Relaxed surfaces of Zr3TiN4 (R-3m)

Miller indices refer to the conventional cell with roughly a = 3.2 Å, c = 31.3 Å. A slab's termination, or an adsorbate's site, needn't be the most stable one. Unless it was free, the lattice is the bulk crystal's, which may come from another functional.

A (01-18) slab (20 N, 5 Ti and 15 Zr atoms), relaxed in r2SCAN:
40
Lattice="3.1883 0 0 0 12.7288 0 0 0 24.1473" pbc="T T F"
N 0 12.649 7.424
N 0 3.201 7.485
N 0 9.379 7.529
Zr 1.594 1.565 7.617
N 0 6.406 7.645
Zr 1.594 11.007 7.614
Zr 1.594 4.822 7.71
Ti 1.594 7.871 7.818
N 1.594 1.582 9.8
Zr 0 3.198 9.839
N 1.594 7.8 9.826
Zr 0 9.431 9.815
N 1.594 11.055 9.788
Zr 0 12.687 9.773
N 1.594 4.822 9.88
Ti 0 6.307 9.867
N 0 6.202 12.039
Zr 1.594 1.611 12.086
N 0 3.234 12.108
Ti 1.594 4.718 12.074
Zr 1.594 7.825 12.061
N 0 9.454 12.093
Zr 1.594 11.082 12.074
N 0 12.711 12.054
Zr 0 0.005 14.333
N 1.594 1.636 14.322
Ti 0 3.129 14.281
N 1.594 4.614 14.267
Zr 0 6.238 14.308
N 1.594 7.855 14.347
Zr 0 9.478 14.375
N 1.594 11.11 14.36
Ti 1.594 1.566 16.329
Zr 1.594 4.614 16.437
N 0 3.03 16.502
Zr 1.594 7.871 16.53
Zr 1.594 11.158 16.534
N 0 0.057 16.618
N 0 6.235 16.662
N 0 9.516 16.723

A (0 1 -1 11) slab (48 N, 12 Ti and 36 Zr atoms), relaxed in r2SCAN:
96
Lattice="6.3767 0 0 1.5942 14.502 0 0 0 26.8615" pbc="T T F"
Ti 6.375 11.569 7.642
N 1.458 12.794 7.696
N 4.918 12.794 7.692
Zr 3.185 14.226 8.014
N 3.164 1.426 8.112
N 6.402 1.429 8.089
Zr 6.379 14.431 8.07
Zr 1.593 2.958 8.556
Zr 4.783 3 8.574
N 3.185 4.601 8.682
N 6.379 4.603 8.688
Zr 1.589 6.15 9.139
Zr 4.788 6.159 9.145
N 3.185 7.712 9.31
N 6.38 7.695 9.317
N 6.376 10.634 9.449
Ti 1.643 9.09 9.699
Ti 4.728 9.098 9.699
N 3.188 10.613 9.716
Zr 1.628 12.21 9.889
Zr 4.746 12.211 9.879
N 3.188 13.892 10.127
N 6.374 13.922 10.159
Zr 6.379 1.048 10.429
Zr 3.188 1.043 10.451
N 1.597 2.642 10.715
N 4.781 2.637 10.728
Zr 3.19 4.223 11.009
Zr 6.374 4.221 11.018
N 1.592 5.813 11.284
N 4.784 5.815 11.289
Ti 3.192 7.27 11.508
Ti 6.373 7.273 11.504
N 1.59 8.766 11.672
N 4.785 8.768 11.673
Zr 6.374 10.412 11.844
Zr 3.187 10.377 11.963
N 1.597 11.977 12.199
N 4.779 11.98 12.208
Zr 3.184 13.573 12.368
Zr 6.383 13.592 12.391
N 3.188 0.672 12.678
N 6.378 0.666 12.724
Zr 1.588 2.278 12.964
Zr 4.79 2.289 12.972
N 3.188 3.891 13.24
N 6.378 3.89 13.245
Ti 1.598 5.362 13.44
Ti 4.779 5.374 13.421
N 3.189 6.844 13.622
N 6.375 6.846 13.617
Zr 1.587 8.447 13.89
Zr 4.789 8.458 13.898
N 6.376 10.07 14.138
N 3.189 10.063 14.184
Zr 1.588 11.646 14.47
Zr 4.787 11.665 14.494
N 3.192 13.258 14.653
N 6.373 13.261 14.662
Zr 3.19 0.359 14.898
Zr 6.379 0.323 15.018
N 1.591 1.967 15.189
N 4.787 1.97 15.19
Ti 3.185 3.466 15.354
Ti 6.38 3.463 15.357
N 1.593 4.92 15.572
N 4.784 4.923 15.577
Zr 6.379 6.515 15.843
Zr 3.187 6.513 15.853
N 1.596 8.098 16.134
N 4.78 8.094 16.146
Zr 3.189 9.693 16.41
Zr 6.374 9.688 16.432
N 1.597 11.316 16.703
N 4.782 11.346 16.735
Zr 3.225 13.027 16.982
Zr 6.343 13.028 16.973
N 3.188 0.123 17.145
Ti 1.648 1.638 17.162
Ti 4.734 1.646 17.162
N 6.378 0.102 17.413
N 6.374 3.04 17.544
N 3.192 3.024 17.552
Zr 1.589 4.577 17.716
Zr 4.787 4.586 17.723
N 3.192 6.135 18.179
N 6.374 6.132 18.174
Zr 1.593 7.735 18.287
Zr 4.784 7.778 18.305
N 3.212 9.31 18.75
N 6.351 9.307 18.772
Zr 1.592 10.806 18.791
Zr 4.786 11.012 18.847
N 3.053 12.443 19.17
N 6.513 12.444 19.166
Ti 1.596 13.669 19.22

A (01-15) slab (40 N, 10 Ti and 30 Zr atoms), relaxed in r2SCAN:
80
Lattice="6.3767 0 0 1.5942 11.3572 0 0 0 27.6217" pbc="T T F"
Zr 1.595 10.966 7.499
N 3.07 9.589 7.771
N 6.496 9.59 7.774
Zr 1.594 7.969 8.248
Zr 4.781 8.175 8.194
N 3.229 6.523 8.464
N 6.338 6.52 8.455
Ti 4.792 5.156 9.029
N 3.188 3.67 9.129
Ti 1.587 5.093 9.057
N 6.378 3.697 9.184
Zr 1.602 2.15 9.417
Zr 4.776 2.164 9.414
N 6.374 0.485 9.526
N 3.191 0.553 9.703
Zr 3.227 10.303 9.941
Zr 6.338 10.306 9.939
N 1.594 8.638 10.279
N 4.783 8.649 10.258
Zr 6.374 7.048 10.694
Zr 3.19 7.057 10.708
N 1.59 5.441 10.998
N 4.786 5.448 10.985
Ti 3.19 4 11.335
Ti 6.375 3.982 11.394
N 1.591 2.534 11.591
N 4.787 2.538 11.587
Zr 6.375 0.915 11.823
Zr 3.191 0.986 11.956
N 3.193 10.725 12.222
N 6.372 10.724 12.22
Zr 1.593 9.108 12.505
Zr 4.784 9.139 12.477
N 3.192 7.545 12.931
N 6.374 7.542 12.934
Zr 1.605 5.909 13.165
Zr 4.773 5.918 13.157
N 3.189 4.335 13.527
N 6.377 4.331 13.475
Ti 1.594 2.881 13.811
Ti 4.783 2.881 13.811
N 3.188 1.432 14.147
N 6.376 1.428 14.095
Zr 3.177 11.211 14.457
Zr 6.387 11.202 14.465
N 1.591 9.576 14.691
N 4.785 9.579 14.688
Zr 3.19 8.012 15.117
Zr 6.376 7.981 15.145
N 1.59 6.395 15.4
N 4.787 6.396 15.402
Zr 6.374 4.776 15.666
Zr 3.19 4.848 15.799
N 1.597 3.229 16.031
N 4.778 3.225 16.035
Ti 3.19 1.781 16.227
Ti 6.375 1.763 16.287
N 1.598 0.322 16.624
N 4.779 0.315 16.636
Zr 1.593 10.064 16.914
Zr 4.785 10.072 16.927
N 3.189 8.483 17.343
N 6.376 8.471 17.364
Zr 1.555 6.817 17.681
Zr 4.821 6.814 17.683
N 6.374 5.21 17.919
N 3.191 5.278 18.095
Zr 1.586 3.613 18.205
Zr 4.789 3.599 18.208
N 3.187 2.066 18.438
N 6.377 2.093 18.492
Ti 4.773 0.607 18.593
Ti 1.601 0.67 18.565
N 1.554 10.597 19.158
N 4.821 10.6 19.167
Zr 6.378 8.945 19.428
Zr 3.188 9.152 19.373
N 4.663 7.53 19.848
N 1.712 7.531 19.85
Zr 3.187 6.154 20.123
